Relaxed structures from a DFT study of one Zr atom on free-standing pristine monolayer 1T-SnS2

They can include metastable forms and reference structures, such as a clean host or a free molecule. Learned potentials proposed many of the starting structures, and made any amorphous part.

A slab (S32Sn16Zr), relaxed in r2SCAN+rVV10:
49
Lattice="14.6204 0 0 -7.3102 12.6617 0 0 0 17" pbc="T T F"
S 1.023 2.703 6.624
S 11.766 2.703 6.623
S 6.394 12.005 6.623
S 4.595 2.629 6.719
S 8.194 2.629 6.719
S 2.745 5.833 6.718
S 6.395 5.804 6.686
S 10.044 5.834 6.718
S 4.544 8.951 6.719
S 8.245 8.951 6.719
S -0.916 5.783 6.796
S -2.741 8.971 6.77
S 0.909 8.971 6.769
S -4.589 12.146 6.798
S -0.916 12.132 6.771
S 2.758 12.146 6.798
Sn 13.705 1.583 7.584
Sn 2.819 1.61 8.213
Sn 6.394 1.583 8.211
Sn 9.97 1.61 8.213
Sn 0.974 4.805 8.212
Sn 4.589 4.762 8.177
Sn 8.2 4.762 8.178
Sn 11.815 4.805 8.211
Sn -4.571 7.915 8.21
Sn 2.739 7.915 8.209
Sn 6.395 7.889 8.178
Sn 4.55 10.999 8.213
Sn 8.239 10.999 8.213
Sn -0.916 7.93 8.257
Sn -2.73 11.072 8.259
Sn 0.899 11.072 8.258
S 4.603 0.553 9.707
S 8.186 0.553 9.707
S 2.751 3.701 9.682
S 6.395 3.694 9.658
S 10.039 3.702 9.682
S -2.783 6.878 9.705
S 0.951 6.879 9.705
S 4.566 6.859 9.658
S 8.222 6.859 9.658
S -4.574 9.981 9.707
S -0.916 10.025 9.742
S 2.742 9.981 9.706
S 6.394 10.011 9.683
S 1.123 0.407 9.944
S 11.666 0.407 9.944
S -0.916 3.937 9.943
Zr -0.916 1.584 10.377

A slab (S32Sn16Zr), relaxed in r2SCAN+rVV10:
49
Lattice="14.6204 0 0 -7.3102 12.6617 0 0 0 17" pbc="T T F"
S 4.624 2.671 6.201
S 8.166 2.671 6.202
S 6.395 5.739 6.202
S 0.887 2.655 6.308
S 11.903 2.657 6.308
S -0.916 5.777 6.32
S 2.728 5.81 6.295
S 10.061 5.811 6.295
S -2.767 8.983 6.32
S 0.935 8.983 6.321
S 4.539 8.983 6.308
S 8.25 8.984 6.309
S -4.57 12.105 6.309
S -0.916 12.122 6.295
S 2.737 12.104 6.308
S 6.395 12.135 6.364
Sn 2.853 1.649 7.639
Sn 9.937 1.649 7.643
Sn 6.395 7.784 7.642
Sn 6.395 1.575 7.723
Sn 4.56 4.754 7.722
Sn 8.23 4.754 7.722
Sn -0.916 1.641 7.761
Sn -2.743 4.767 7.789
Sn 0.911 4.767 7.789
Sn -4.555 7.906 7.789
Sn -0.916 7.914 7.797
Sn 2.724 7.906 7.79
Sn -6.349 11.051 7.762
Sn -2.728 11.07 7.79
Sn 0.897 11.07 7.79
Sn 4.517 11.051 7.761
S 4.596 0.545 9.215
S 8.189 0.543 9.217
S 2.769 3.711 9.214
S 6.394 3.694 9.167
S 10.02 3.714 9.216
S 4.564 6.823 9.216
S 8.224 6.824 9.216
S -0.916 3.733 9.277
S -2.78 6.838 9.271
S 0.949 6.838 9.271
S -4.537 10.005 9.278
S 2.706 10.006 9.278
S -0.916 10.068 9.271
S 0.824 0.478 9.506
S 11.966 0.478 9.505
S 6.394 10.13 9.506
Zr 6.395 12.138 10.799

A slab (S32Sn16Zr), relaxed in r2SCAN+rVV10:
49
Lattice="14.6204 0 0 -7.3102 12.6617 0 0 0 17" pbc="T T F"
S 8.24 2.693 6.203
S 11.782 2.693 6.201
S 10.012 5.762 6.202
S 0.898 2.676 6.308
S 4.503 2.678 6.307
S -0.942 5.832 6.295
S 2.702 5.797 6.317
S 6.346 5.832 6.293
S -2.752 9.005 6.308
S 0.85 9.005 6.319
S 4.554 9.006 6.317
S 8.156 9.006 6.307
S -0.95 12.125 6.308
S 2.703 12.144 6.295
S 6.355 12.129 6.309
S -4.609 12.157 6.362
Sn 6.469 1.67 7.644
Sn 13.553 1.671 7.638
Sn 10.012 7.807 7.643
Sn 10.011 1.597 7.722
Sn 8.177 4.775 7.721
Sn 11.847 4.776 7.722
Sn 2.702 1.662 7.761
Sn 0.875 4.789 7.788
Sn 4.529 4.788 7.787
Sn -0.937 7.928 7.789
Sn 2.702 7.936 7.793
Sn 6.342 7.928 7.787
Sn -2.731 11.073 7.761
Sn 0.889 11.092 7.789
Sn 4.515 11.092 7.788
Sn 8.136 11.073 7.761
S 8.218 0.564 9.217
S 11.812 0.567 9.214
S -0.982 3.731 9.214
S 6.386 3.737 9.216
S 10.012 3.716 9.167
S -2.776 6.844 9.217
S 8.181 6.845 9.215
S 2.701 3.755 9.276
S 0.838 6.859 9.269
S 4.566 6.86 9.267
S -0.919 10.027 9.278
S 6.323 10.027 9.276
S 2.703 10.089 9.269
S 0.963 0.499 9.505
S 4.44 0.498 9.504
S -4.608 10.15 9.503
Zr -4.608 12.156 10.799

A slab (S32Sn16Zr, net moment 2 μB), relaxed in r2SCAN+rVV10:
49
Lattice="14.6204 0 0 -7.3102 12.6617 0 0 0 17" pbc="T T F"
S 4.275 8.647 6.34
S 2.511 12.376 6.775
S 2.688 5.652 6.945
S 0.858 8.998 6.929
S 4.507 2.593 7.142
S 8.221 2.673 7.135
S 6.409 5.749 7.051
S -0.92 5.783 7.064
S 10.072 5.844 7.091
S -1.02 12.159 7.07
S 0.902 2.619 7.179
S 11.8 2.685 7.166
S -2.722 9.017 7.173
S 8.482 9.138 7.26
Sn 4.15 10.741 7.388
S -4.671 12.077 7.407
S 6.255 11.812 7.567
Sn 2.731 7.822 8.233
Sn 0.879 11.108 8.386
Sn 0.934 4.807 8.549
Sn 4.579 4.751 8.509
Sn -0.883 7.933 8.513
Sn 6.369 1.622 8.57
Sn -0.952 1.94 8.642
Sn -2.762 4.843 8.579
Sn 8.193 4.805 8.562
Sn -4.495 7.859 8.645
Sn 6.408 7.971 8.557
Sn 2.742 1.585 8.746
Sn 10.011 1.683 8.694
Sn -2.65 11.085 8.697
Sn -6.063 10.812 9.102
S 3.066 10.128 9.502
S 4.362 6.838 9.892
S 1.004 6.969 9.908
S 8.18 0.483 9.959
S 6.372 3.725 10.03
S -0.718 10.052 10.025
S 4.655 0.528 10.147
S 2.74 3.771 10.056
S 10.014 3.813 10.061
S -0.885 3.963 10.117
S 8.259 6.845 10.053
S -2.677 6.863 10.072
Zr 6.027 12.212 10.09
S -4.203 9.865 10.335
S 1.066 0.291 10.527
S 6.711 9.918 10.608
S 11.362 0.73 10.66

A slab (S32Sn16Zr), relaxed in r2SCAN+rVV10:
49
Lattice="14.6204 0 0 -7.3102 12.6617 0 0 0 17" pbc="T T F"
S 1.002 2.692 6.222
S 11.787 2.691 6.22
S 6.394 12.03 6.223
S 4.623 2.646 6.3
S 8.165 2.646 6.299
S -0.915 5.802 6.347
S 2.774 5.849 6.301
S 6.394 5.804 6.301
S 10.014 5.85 6.298
S 4.545 8.918 6.302
S 8.243 8.917 6.3
S -4.574 12.136 6.348
S 2.742 12.135 6.349
S -2.745 8.969 6.358
S 0.914 8.969 6.359
S -0.915 12.137 6.359
Zr -0.915 1.584 7.313
Sn 2.812 1.625 7.744
Sn 9.976 1.625 7.742
Sn 0.984 4.793 7.745
Sn 11.805 4.793 7.741
Sn 4.566 10.996 7.747
Sn 8.224 10.995 7.744
Sn 6.394 1.584 7.809
Sn 4.588 4.761 7.782
Sn 8.201 4.761 7.78
Sn -4.57 7.915 7.808
Sn -0.916 7.919 7.827
Sn 2.74 7.915 7.811
Sn 6.394 7.889 7.782
Sn -2.74 11.078 7.828
Sn 0.908 11.078 7.829
S 0.829 0.576 9.144
S 11.96 0.578 9.144
S -0.916 3.598 9.142
S 2.752 3.701 9.25
S 10.037 3.701 9.247
S 4.57 0.552 9.276
S 8.22 0.552 9.275
S 6.395 3.697 9.261
S -2.765 6.85 9.274
S 0.933 6.851 9.276
S 4.57 6.857 9.263
S 8.22 6.857 9.261
S -4.589 10.01 9.276
S -0.916 10.024 9.304
S 2.757 10.011 9.278
S 6.395 10.009 9.251
Sn -0.915 1.586 10.78

A slab (S32Sn16Zr, net moment 2 μB), relaxed in r2SCAN+rVV10:
49
Lattice="14.6204 0 0 -7.3102 12.6617 0 0 0 17" pbc="T T F"
S 1.044 3.05 6.343
S 11.557 2.721 6.777
S -0.97 5.839 6.929
S 2.846 5.923 6.947
S 8.191 2.621 7.138
S 4.621 2.652 7.056
S 6.404 5.876 7.144
S 9.978 5.883 7.071
S 0.928 8.985 7.066
S -0.94 12.097 7.095
S -2.774 8.93 7.175
S 4.578 8.988 7.177
S 2.66 12.178 7.166
S -4.587 11.827 7.263
Sn -0.831 2.114 7.395
S 8.225 9.087 7.407
S 6.605 12.417 7.578
Sn 0.986 4.803 8.235
Sn 11.837 4.766 8.386
Sn 4.57 4.736 8.512
Sn -0.915 7.878 8.514
Sn 2.696 1.545 8.564
Sn 6.33 1.58 8.567
Sn 8.176 4.752 8.573
Sn 2.7 7.866 8.551
Sn 4.24 10.933 8.642
Sn -2.658 11.041 8.648
Sn 0.821 11.05 8.583
Sn 9.946 1.567 8.693
Sn 10.091 7.831 8.698
Sn 6.395 7.911 8.744
Sn -5.997 10.924 9.103
S -0.844 3.367 9.506
S 2.656 3.883 9.898
S 0.864 6.726 9.909
S 6.357 3.699 10.032
S 10.071 3.756 9.958
S -2.668 6.674 10.026
S 4.598 0.503 10.059
S 8.102 0.502 10.063
S 4.501 6.818 10.056
S 8.267 6.784 10.147
S 2.522 9.864 10.118
S -0.886 9.965 10.075
Zr 6.142 12.407 10.101
S -4.249 9.785 10.338
S 6.681 10.006 10.528
S 1.158 0.306 10.613
S 11.445 0.878 10.657

A slab (S32Sn16Zr), relaxed in r2SCAN+rVV10:
49
Lattice="14.6204 0 0 -7.3102 12.6617 0 0 0 17" pbc="T T F"
S 4.545 8.862 6.209
S 6.477 12.212 6.211
S 4.571 2.635 6.309
S 0.919 2.676 6.322
S 8.169 2.681 6.32
S 6.426 5.74 6.289
S 2.71 5.78 6.32
S 8.281 8.934 6.319
S -4.503 12.141 6.29
S -0.978 12.16 6.318
S 2.664 12.179 6.266
S 11.919 2.601 6.382
S -0.908 5.798 6.385
S 10.055 5.797 6.365
S -2.735 8.968 6.364
S 0.962 8.952 6.38
Zr 4.584 11.071 7.317
Sn 6.417 7.826 7.707
Sn -6.314 11.103 7.709
Sn -0.857 1.619 7.773
Sn 2.748 1.595 7.788
Sn 6.356 1.607 7.795
Sn 9.958 1.623 7.788
Sn 4.561 4.733 7.784
Sn 8.222 4.749 7.816
Sn 0.909 4.752 7.832
Sn 2.74 7.848 7.768
Sn -4.548 7.903 7.824
Sn -2.743 11.082 7.814
Sn 0.832 11.139 7.787
Sn 11.875 4.745 7.852
Sn -0.914 7.918 7.852
S 6.319 10.068 9.113
S 11.869 0.426 9.172
S 0.868 0.543 9.245
S 4.532 6.889 9.242
S 2.823 10.083 9.173
S 4.556 0.535 9.269
S 8.141 0.574 9.285
S -0.899 3.666 9.301
S 2.735 3.698 9.274
S 6.381 3.701 9.269
S 10.007 3.698 9.303
S -2.761 6.868 9.32
S 0.947 6.86 9.3
S 8.22 6.852 9.264
S -4.564 10.03 9.264
S -0.94 10.059 9.301
Sn 4.656 11.026 10.791

A slab (S32Sn16Zr), relaxed in r2SCAN+rVV10:
49
Lattice="14.6204 0 0 -7.3102 12.6617 0 0 0 17" pbc="T T F"
Zr 4.566 11.08 6.623
S 4.567 8.727 7.054
S 2.528 12.256 7.054
S 6.606 12.258 7.055
S 4.567 2.639 7.255
S 0.908 2.683 7.292
S 8.225 2.683 7.291
S 11.878 2.651 7.316
S -0.916 5.804 7.339
S 2.699 5.785 7.291
S 6.434 5.786 7.291
S 10.049 5.805 7.339
S -2.744 8.969 7.338
S 0.9 8.964 7.314
S 8.233 8.963 7.315
S -4.535 12.111 7.291
S -0.952 12.111 7.291
Sn 2.753 1.592 8.739
Sn 6.381 1.592 8.739
Sn 4.567 4.734 8.738
Sn -0.898 1.664 8.786
Sn 10.032 1.665 8.787
Sn 0.912 4.749 8.788
Sn 8.222 4.749 8.788
Sn -2.744 4.774 8.819
Sn -4.549 7.902 8.819
Sn -0.938 7.902 8.819
Sn 2.678 7.859 8.784
Sn 6.457 7.859 8.786
Sn -6.32 11.054 8.784
Sn -2.743 11.08 8.788
Sn 0.832 11.054 8.784
Sn 4.567 11.08 9.417
S 0.894 0.518 10.2
S 4.567 0.532 10.226
S 8.24 0.517 10.201
S 2.743 3.693 10.227
S 6.391 3.693 10.227
S 4.567 6.881 10.199
S -0.894 3.713 10.279
S 10.027 3.714 10.279
S 0.907 6.831 10.278
S 8.228 6.83 10.279
S -2.744 6.859 10.31
S -4.543 10.035 10.278
S -0.943 10.035 10.278
S 11.878 0.657 10.377
S 2.627 9.961 10.376
S 6.506 9.96 10.376

A slab (S32Sn16Zr, net moment 2 μB), relaxed in r2SCAN+rVV10:
49
Lattice="14.6204 0 0 -7.3102 12.6617 0 0 0 17" pbc="T T F"
S 2.32 11.887 6.672
S 12.226 2.813 7.107
S 6.724 12.342 7.108
Zr 11.647 0.39 7.216
S 4.553 2.658 7.338
S 8.054 2.733 7.283
S -0.907 5.813 7.345
S 2.753 5.776 7.338
S 6.383 5.793 7.328
S 10.043 5.794 7.325
S 0.875 8.842 7.261
S 4.568 8.772 7.284
S -2.77 8.949 7.324
S 8.214 8.963 7.326
S -4.554 12.131 7.345
S -1.04 12.16 7.26
S 1.036 2.706 7.364
Sn 0.851 11.04 8.571
Sn 2.811 1.594 8.845
Sn 6.341 1.586 8.768
Sn -2.726 4.775 8.779
Sn 0.961 4.799 8.845
Sn 8.178 4.772 8.783
Sn -0.931 7.902 8.788
Sn 2.718 7.86 8.769
Sn 6.396 7.859 8.783
Sn 10.044 7.907 8.782
Sn -6.363 11.075 8.78
Sn -2.757 11.066 8.788
Sn -0.674 1.719 8.863
Sn 9.795 1.684 8.859
Sn 4.571 4.747 8.851
Sn 4.531 10.803 8.862
S 12.108 0.657 10.042
S 8.14 0.436 10.198
S 10.052 3.721 10.236
S -0.89 10.035 10.19
S 2.621 9.993 10.199
S 6.424 10.006 10.238
S 1.007 0.521 10.289
S 4.605 0.52 10.288
S 2.77 3.707 10.328
S 6.396 3.673 10.286
S -0.871 3.774 10.289
S -2.762 6.853 10.266
S 0.927 6.889 10.288
S 4.554 6.865 10.286
S 8.223 6.855 10.264
S -4.581 10.005 10.266

A slab (S32Sn16Zr, net moment 2 μB), relaxed in r2SCAN+rVV10:
49
Lattice="14.6204 0 0 -7.3102 12.6617 0 0 0 17" pbc="T T F"
S 11.883 3.121 6.675
S 2.76 11.75 7.114
S 6.386 11.75 7.114
Zr 11.883 0.793 7.222
S 4.573 2.646 7.331
S 1.078 2.724 7.292
S 8.066 2.724 7.292
S 2.771 5.797 7.337
S 6.374 5.797 7.337
S -0.822 5.894 7.263
S 9.967 5.894 7.263
S -2.738 8.997 7.328
S 0.909 8.953 7.347
S 8.237 8.953 7.347
S -4.567 12.139 7.332
S -0.908 12.139 7.332
S 4.572 8.826 7.362
Sn -2.738 4.814 8.573
Sn 2.789 1.604 8.788
Sn 6.356 1.604 8.788
Sn 0.948 4.786 8.771
Sn 8.197 4.786 8.771
Sn 2.722 7.84 8.841
Sn 6.423 7.84 8.841
Sn -4.564 7.926 8.791
Sn -0.911 7.926 8.791
Sn -6.375 11.045 8.785
Sn 0.899 11.045 8.786
Sn -2.738 11.082 8.789
Sn -0.699 1.745 8.878
Sn 9.844 1.745 8.878
Sn 4.572 4.739 8.851
Sn 4.572 10.797 8.865
S 11.884 0.248 10.059
S 0.945 0.505 10.245
S 8.2 0.505 10.246
S -0.946 3.81 10.207
S 10.091 3.81 10.207
S -2.738 6.825 10.193
S 4.572 0.524 10.269
S 2.73 3.698 10.288
S 6.414 3.697 10.288
S 0.897 6.824 10.288
S 4.572 6.821 10.325
S 8.248 6.824 10.288
S 2.695 9.936 10.29
S 6.45 9.937 10.289
S -4.558 10.035 10.271
S -0.918 10.035 10.272

A slab (S32Sn16Zr), relaxed in r2SCAN+rVV10:
49
Lattice="14.6204 0 0 -7.3102 12.6617 0 0 0 17" pbc="T T F"
S 4.568 8.841 6.624
S 2.627 12.2 6.624
S 6.506 12.2 6.623
S 4.568 2.639 6.691
S 0.918 2.668 6.721
S 8.216 2.669 6.723
S 2.717 5.784 6.72
S 6.418 5.785 6.722
S -4.542 12.126 6.72
S -0.944 12.126 6.721
S 11.877 2.617 6.799
S -0.919 5.805 6.771
S 10.051 5.806 6.773
S -2.744 8.966 6.772
S 0.93 8.98 6.797
S 8.204 8.98 6.799
Sn 4.567 11.081 7.584
Sn -0.854 1.639 8.213
Sn 2.762 1.597 8.181
Sn 6.373 1.597 8.183
Sn 9.987 1.64 8.216
Sn 0.911 4.749 8.211
Sn 4.567 4.724 8.181
Sn 8.223 4.75 8.214
Sn 2.722 7.833 8.212
Sn 6.412 7.833 8.214
Sn -6.319 11.106 8.212
Sn -2.743 11.079 8.211
Sn 0.833 11.105 8.213
Sn -2.744 4.764 8.26
Sn -4.558 7.907 8.261
Sn -0.929 7.907 8.259
S 0.923 0.535 9.684
S 4.566 0.528 9.661
S 8.211 0.534 9.686
S -0.877 3.713 9.708
S 2.739 3.694 9.661
S 6.394 3.695 9.663
S 10.011 3.714 9.71
S 0.915 6.816 9.707
S 4.566 6.847 9.684
S 8.219 6.817 9.71
S -2.743 6.859 9.743
S -4.535 10.05 9.708
S -0.952 10.049 9.707
S 11.878 0.772 9.945
S 2.528 9.903 9.943
S 6.604 9.904 9.943
Zr 4.566 11.08 10.377

A slab (S32Sn16Zr), relaxed in r2SCAN+rVV10:
49
Lattice="14.6204 0 0 -7.3102 12.6617 0 0 0 17" pbc="T T F"
Sn 4.568 11.081 6.219
S 4.566 2.639 7.696
S 0.892 2.654 7.727
S 8.241 2.653 7.726
S -0.92 5.807 7.745
S 2.716 5.814 7.726
S 6.416 5.813 7.725
S 10.054 5.807 7.744
S -2.743 8.966 7.745
S -4.568 12.112 7.727
S -0.919 12.111 7.726
S 11.878 2.655 7.756
S 0.897 8.962 7.755
S 8.236 8.962 7.754
S 4.567 9.066 7.858
S 2.823 12.087 7.858
S 6.311 12.087 7.859
Sn 2.743 1.586 9.173
Sn 6.391 1.586 9.172
Sn 0.912 4.75 9.195
Sn 4.567 4.745 9.171
Sn 8.222 4.749 9.193
Sn -2.744 4.774 9.226
Sn -4.55 7.903 9.225
Sn -0.937 7.903 9.226
Sn -2.743 11.08 9.195
Sn -0.914 1.668 9.26
Sn 10.048 1.668 9.258
Sn 2.667 7.872 9.258
Sn 6.466 7.871 9.257
Sn -6.325 11.039 9.259
Sn 0.838 11.039 9.258
Zr 4.567 11.08 9.688
S 4.567 0.528 10.643
S 2.739 3.695 10.643
S 6.396 3.695 10.641
S 0.91 0.527 10.655
S 8.224 0.528 10.653
S -0.893 3.746 10.705
S 10.026 3.746 10.704
S 0.879 6.815 10.705
S 8.255 6.814 10.703
S -2.744 6.86 10.706
S 4.567 6.862 10.653
S -4.515 10.019 10.705
S -0.972 10.019 10.704
S 11.877 0.632 10.781
S 2.649 9.973 10.78
S 6.484 9.972 10.78

A slab (S32Sn16Zr, net moment 2 μB), relaxed in r2SCAN+rVV10:
49
Lattice="14.6204 0 0 -7.3102 12.6617 0 0 0 17" pbc="T T F"
S 6.814 11.883 6.673
S 11.536 2.815 7.111
S 2.415 12.346 7.108
Zr 12.114 0.392 7.221
S 1.082 2.735 7.285
S 4.584 2.66 7.337
S -0.905 5.796 7.327
S 2.754 5.794 7.327
S 6.386 5.778 7.336
S 10.046 5.815 7.346
S 4.57 8.771 7.282
S 8.265 8.844 7.259
S -2.712 8.952 7.323
S 0.925 8.966 7.324
S -0.929 12.134 7.344
S -4.445 12.163 7.261
S 8.103 2.709 7.362
Sn -6.335 11.042 8.57
Sn 2.797 1.589 8.769
Sn 6.327 1.597 8.842
Sn -2.756 4.778 8.781
Sn 0.96 4.774 8.784
Sn 8.177 4.801 8.844
Sn -4.552 7.905 8.788
Sn -0.906 7.91 8.782
Sn 2.742 7.86 8.781
Sn 6.42 7.861 8.767
Sn -2.726 11.069 8.787
Sn 0.88 11.078 8.778
Sn -0.658 1.69 8.864
Sn 9.811 1.723 8.862
Sn 4.567 4.749 8.851
Sn 4.607 10.801 8.859
S 11.65 0.657 10.037
S 0.998 0.438 10.199
S -0.913 3.726 10.24
S -4.592 10.038 10.19
S 2.714 10.008 10.236
S 6.516 9.994 10.198
S 4.534 0.523 10.287
S 8.131 0.524 10.288
S 2.743 3.677 10.286
S 6.369 3.709 10.327
S 10.009 3.775 10.29
S -2.721 6.857 10.267
S 0.915 6.859 10.264
S 4.584 6.866 10.285
S 8.211 6.892 10.287
S -0.901 10.008 10.265

A slab (S32Sn16Zr, net moment 2 μB), relaxed in r2SCAN+rVV10:
49
Lattice="14.6204 0 0 -7.3102 12.6617 0 0 0 17" pbc="T T F"
S 4.55 2.657 6.733
S -0.936 5.798 6.712
S 2.734 5.807 6.733
S 6.371 5.808 6.73
S 10.06 5.773 6.711
S 8.262 8.888 6.708
S -2.72 8.957 6.671
S 0.906 8.99 6.71
S -4.481 12.142 6.71
S -0.884 12.143 6.711
S 8.243 2.627 6.811
S 0.936 2.658 6.761
S 11.752 2.67 6.801
S 4.563 8.94 6.757
S 2.65 12.228 6.8
S 6.623 12.005 6.954
Sn -0.957 1.86 8.135
Sn -0.917 7.915 8.145
Sn -6.161 10.942 8.133
Sn 4.308 10.978 8.134
Sn 2.768 1.588 8.22
Sn 6.375 1.596 8.212
Sn -2.77 4.802 8.231
Sn 0.908 4.805 8.215
Sn 4.555 4.756 8.215
Sn 8.202 4.76 8.21
Sn -4.527 7.863 8.154
Sn 2.689 7.892 8.212
Sn 6.406 7.886 8.216
Sn -2.677 11.068 8.155
Sn 0.852 11.077 8.229
Sn 9.983 1.621 8.433
S -4.454 9.957 9.635
S 4.576 0.531 9.654
S 8.088 0.501 9.74
S 2.725 3.701 9.673
S 6.361 3.714 9.675
S 10.007 3.822 9.74
S -0.92 3.892 9.714
S 8.224 6.85 9.652
S -2.736 6.887 9.661
S 0.895 6.871 9.669
S 4.555 6.87 9.671
S 2.567 9.93 9.712
S -0.935 10.004 9.66
Zr 6.158 12.272 9.778
S 1.233 0.322 9.889
S 6.733 9.85 9.887
S 11.448 0.766 10.329

A slab (S32Sn16Zr, net moment 2 μB), relaxed in r2SCAN+rVV10:
49
Lattice="14.6204 0 0 -7.3102 12.6617 0 0 0 17" pbc="T T F"
S 4.558 2.619 6.728
S 8.197 2.619 6.728
S 0.946 2.717 6.708
S 11.809 2.717 6.709
S -0.933 5.834 6.67
S 2.744 5.831 6.71
S 10.01 5.83 6.71
S -2.776 8.958 6.709
S 0.91 8.958 6.709
S -0.933 12.131 6.73
S 6.378 5.831 6.808
S 4.588 8.848 6.799
S 8.167 8.847 6.797
S -4.562 12.149 6.755
S 2.698 12.149 6.758
S 6.377 12.404 6.946
Sn -0.932 1.859 8.133
Sn -0.933 7.916 8.145
Sn -6.203 10.909 8.128
Sn 4.337 10.909 8.133
Sn 2.74 1.61 8.214
Sn 6.377 1.573 8.211
Sn 10.014 1.61 8.215
Sn 4.551 4.729 8.208
Sn 8.204 4.729 8.208
Sn 0.917 4.815 8.154
Sn 11.837 4.815 8.154
Sn 2.691 7.868 8.228
Sn 10.064 7.868 8.228
Sn -2.717 11.051 8.21
Sn 0.851 11.051 8.211
Sn 6.378 7.841 8.432
S -0.933 3.831 9.634
S 4.548 0.516 9.667
S 8.207 0.516 9.668
S 2.731 3.703 9.651
S 6.377 3.658 9.672
S 10.024 3.703 9.652
S 4.46 6.761 9.737
S 8.295 6.76 9.738
S -2.734 6.856 9.659
S 0.867 6.856 9.659
S -4.424 9.928 9.708
S 2.556 9.927 9.71
S -0.933 10.009 9.666
Zr 6.379 11.864 9.783
S 0.878 0.911 9.887
S 11.877 0.91 9.887
S 6.377 9.534 10.33

A slab (S32Sn16Zr, net moment 2 μB), relaxed in r2SCAN+rVV10:
49
Lattice="14.6204 0 0 -7.3102 12.6617 0 0 0 17" pbc="T T F"
Zr 13.682 1.592 6.609
S 1.139 2.676 7.033
S 6.47 11.915 7.033
S 11.63 2.776 7.075
S 4.604 2.619 7.281
S 8.203 2.582 7.306
S -0.989 5.834 7.314
S 2.766 5.849 7.273
S 6.366 5.816 7.255
S 10.083 5.842 7.306
S -2.739 8.945 7.34
S 4.536 8.911 7.273
S 8.253 8.938 7.283
S 0.897 8.971 7.328
S -4.586 12.137 7.307
S -0.898 12.134 7.339
S 2.671 12.176 7.312
Sn 4.575 4.753 8.731
Sn 8.201 4.755 8.747
Sn 6.389 7.897 8.733
Sn 2.819 1.558 8.761
Sn 6.392 1.579 8.791
Sn 9.965 1.551 8.806
Sn -2.763 4.829 8.805
Sn 0.922 4.821 8.769
Sn -0.918 7.937 8.814
Sn 2.74 7.908 8.77
Sn 10.046 7.911 8.793
Sn -6.342 11.014 8.764
Sn 4.505 11.026 8.77
Sn -2.726 11.064 8.819
Sn 0.887 11.062 8.812
Sn 13.682 1.589 9.402
S 2.76 3.645 10.188
S 6.359 3.689 10.229
S 10.091 3.664 10.207
S 4.572 6.849 10.217
S 8.201 6.883 10.231
S 6.444 10.021 10.191
S 1.024 0.46 10.328
S 8.191 0.521 10.286
S 4.573 0.56 10.272
S -2.756 6.88 10.287
S 0.924 6.897 10.262
S -4.6 9.995 10.274
S -0.889 10.004 10.304
S 2.706 9.985 10.263
S 11.738 0.511 10.391
S -0.975 3.814 10.39
